Relaxed structures: F-43m ZnTe(110) on Fm-3m Na2Se(111)

4 cells of ZnTe(110) on 5 of Na2Se(111), with [1-10] along [1-21]; the film is strained by −2.2% and −4.1% in the plane and +2.3% along its normal. The learned potential PET-MAD placed the film on the substrate, for up to three pairs of terminations. DFT then relaxed up to 6 Å on each side of the interface, with the rest of the substrate held and the rest of the film rigid, and the same atoms of each slab alone.

The interface (50 Na, 25 Se, 36 Te and 36 Zn atoms), relaxed in r2SCAN+rVV10:
147
Lattice="0 8.2494 0 -11.9069 -4.1247 0 0 0 51.84" pbc="T T F"
Na -9.521 -2.748 6.811
Na -11.903 1.377 6.811
Na -7.14 1.377 6.811
Na -2.377 1.377 6.811
Na -4.758 5.501 6.811
Se -11.9 -1.374 7.682
Se -7.138 -1.374 7.682
Se -9.519 2.751 7.682
Se -4.756 2.751 7.682
Se -2.375 6.876 7.682
Na -11.897 -4.118 8.704
Na -9.516 0.006 8.704
Na -4.753 0.006 8.704
Na -7.134 4.131 8.704
Na -2.372 4.131 8.704
Na -7.149 -1.378 10.631
Na -9.531 2.747 10.631
Na -4.768 2.747 10.631
Na -0.005 2.747 10.631
Na -2.387 6.872 10.631
Se -9.525 0 11.606
Se -4.763 0 11.606
Se 0 0 11.606
Se -7.144 4.125 11.606
Se -2.381 4.125 11.606
Na -9.525 -2.75 12.578
Na -7.144 1.375 12.578
Na -2.381 1.375 12.578
Na -4.763 5.5 12.578
Na 0 5.5 12.578
Na -9.525 0 14.522
Na -4.763 0 14.522
Na 0 0 14.522
Na -7.144 4.125 14.522
Na -2.381 4.125 14.522
Se -9.525 -2.75 15.495
Se -7.144 1.375 15.495
Se -2.381 1.375 15.495
Se -4.763 5.5 15.495
Se 0 5.5 15.495
Na -7.144 -1.375 16.467
Na -9.525 2.75 16.467
Na -4.763 2.75 16.467
Na 0 2.75 16.467
Na -2.381 6.875 16.467
Na -9.525 -2.75 18.411
Na -7.144 1.375 18.411
Na -2.381 1.375 18.411
Na -4.763 5.5 18.411
Na 0 5.5 18.411
Se -7.144 -1.375 19.383
Se -9.525 2.75 19.383
Se -4.763 2.75 19.383
Se 0 2.75 19.383
Se -2.381 6.875 19.383
Na -9.529 -0.006 20.379
Na -4.761 -0.002 20.384
Na -11.904 4.122 20.363
Na -7.141 4.123 20.359
Na -2.385 4.122 20.372
Na -7.144 -1.394 22.305
Na -4.756 2.726 22.303
Na -0.007 2.71 22.296
Na -9.519 2.757 22.287
Na -2.386 6.888 22.305
Se -9.54 -0.03 23.334
Se -11.885 4.117 23.292
Se -7.143 4.113 23.265
Se -2.399 4.1 23.295
Se -4.748 -0.008 23.366
Na -0.018 5.474 24.035
Na -7.186 1.364 24.117
Na -4.751 5.475 24.137
Na -9.494 -2.764 24.219
Na -2.357 1.375 24.257
Te -0.364 1.983 26.945
Te -6.39 -2.131 26.963
Te -6.311 2 27.049
Te -0.439 6.122 27.06
Zn -10.999 -0.062 27.687
Zn -5.041 -0.102 27.686
Zn -11.023 4.043 27.747
Zn -5.062 4.095 27.743
Zn -7.545 -2.156 29.317
Zn -7.565 1.966 29.33
Zn -1.576 1.973 29.271
Zn -1.627 6.088 29.378
Te -9.142 -0.099 29.451
Te -3.181 -0.081 29.454
Te -9.138 4.037 29.474
Te -3.189 4.021 29.475
Zn -10.579 -0.107 31.642
Zn -4.625 -0.089 31.64
Te -6.205 1.962 31.602
Te -0.257 1.969 31.583
Te -6.192 6.094 31.593
Te -0.231 6.089 31.613
Zn -10.589 4.04 31.653
Zn -4.638 4.021 31.655
Zn -7.595 -2.159 33.824
Te -9.153 -0.096 33.824
Te -3.2 -0.096 33.824
Zn -7.595 1.966 33.824
Zn -1.641 1.966 33.824
Te -9.153 4.029 33.824
Te -3.2 4.029 33.824
Zn -1.641 6.09 33.824
Zn -10.572 -0.097 36.025
Zn -4.618 -0.097 36.025
Te -6.177 1.967 36.025
Te -0.223 1.967 36.025
Zn -10.572 4.028 36.025
Zn -4.618 4.028 36.025
Te -6.177 6.091 36.025
Te -0.223 6.091 36.025
Zn -7.595 -2.159 38.226
Te -9.153 -0.096 38.226
Te -3.2 -0.096 38.226
Zn -7.595 1.966 38.226
Zn -1.641 1.966 38.226
Te -9.153 4.029 38.226
Te -3.2 4.029 38.226
Zn -1.641 6.09 38.226
Zn -10.589 -0.093 40.384
Zn -4.636 -0.093 40.384
Zn -10.589 4.032 40.384
Zn -4.636 4.032 40.384
Te -6.203 1.971 40.451
Te -0.249 1.971 40.451
Te -6.203 6.095 40.451
Te -0.249 6.095 40.451
Te -9.148 -0.087 42.566
Te -3.194 -0.087 42.566
Te -9.148 4.038 42.566
Te -3.194 4.038 42.566
Zn -7.565 -2.15 42.728
Zn -7.565 1.975 42.728
Zn -1.611 1.975 42.728
Zn -1.611 6.1 42.728
Zn -11.051 -0.086 44.273
Zn -5.098 -0.086 44.273
Zn -11.051 4.038 44.273
Zn -5.098 4.038 44.273
Te -6.359 -2.148 45.055
Te -6.359 1.977 45.055
Te -0.405 1.977 45.055
Te -0.405 6.102 45.055

The strained slab of F-43m ZnTe(110) alone (36 Te and 36 Zn atoms), relaxed in r2SCAN+rVV10:
72
Lattice="0 8.2494 0 -11.9069 -4.1247 0 0 0 32" pbc="T T F"
Te -6.363 -2.174 6.968
Te -6.363 1.951 6.968
Te -0.409 1.951 6.968
Te -0.409 6.076 6.968
Zn -11.054 -0.112 7.753
Zn -5.1 -0.112 7.753
Zn -11.054 4.013 7.753
Zn -5.1 4.013 7.753
Zn -7.561 -2.175 9.297
Zn -7.561 1.95 9.297
Zn -1.607 1.95 9.297
Zn -1.607 6.075 9.297
Te -9.143 -0.112 9.457
Te -3.19 -0.112 9.457
Te -9.143 4.013 9.457
Te -3.19 4.013 9.457
Zn -10.583 -0.118 11.641
Zn -4.629 -0.118 11.641
Te -6.197 1.945 11.575
Te -0.243 1.945 11.575
Zn -10.583 4.007 11.641
Zn -4.629 4.007 11.641
Te -6.197 6.07 11.575
Te -0.243 6.07 11.575
Zn -7.587 -2.184 13.802
Te -9.145 -0.121 13.802
Te -3.192 -0.121 13.802
Zn -7.587 1.941 13.802
Zn -1.633 1.94 13.802
Te -9.145 4.004 13.802
Te -3.192 4.004 13.802
Zn -1.633 6.065 13.802
Zn -10.563 -0.122 16.002
Zn -4.61 -0.122 16.002
Te -6.168 1.941 16.002
Te -0.215 1.941 16.002
Zn -10.563 4.003 16.002
Zn -4.61 4.003 16.002
Te -6.168 6.066 16.002
Te -0.215 6.066 16.002
Zn -7.587 -2.184 18.203
Te -9.145 -0.121 18.203
Te -3.192 -0.121 18.203
Zn -7.587 1.941 18.203
Zn -1.633 1.94 18.203
Te -9.145 4.004 18.203
Te -3.192 4.004 18.203
Zn -1.633 6.065 18.203
Zn -10.581 -0.118 20.361
Zn -4.627 -0.118 20.361
Te -6.194 1.945 20.428
Te -0.241 1.945 20.428
Zn -10.581 4.007 20.361
Zn -4.627 4.007 20.361
Te -6.194 6.07 20.428
Te -0.241 6.07 20.428
Te -9.139 -0.112 22.543
Te -3.186 -0.112 22.543
Te -9.139 4.013 22.543
Te -3.186 4.013 22.543
Zn -7.556 -2.175 22.705
Zn -7.556 1.95 22.705
Zn -1.603 1.95 22.705
Zn -1.603 6.074 22.705
Zn -11.043 -0.111 24.25
Zn -5.089 -0.111 24.25
Zn -11.043 4.013 24.25
Zn -5.089 4.013 24.25
Te -6.35 -2.173 25.032
Te -6.35 1.952 25.032
Te -0.397 1.952 25.032
Te -0.397 6.076 25.032
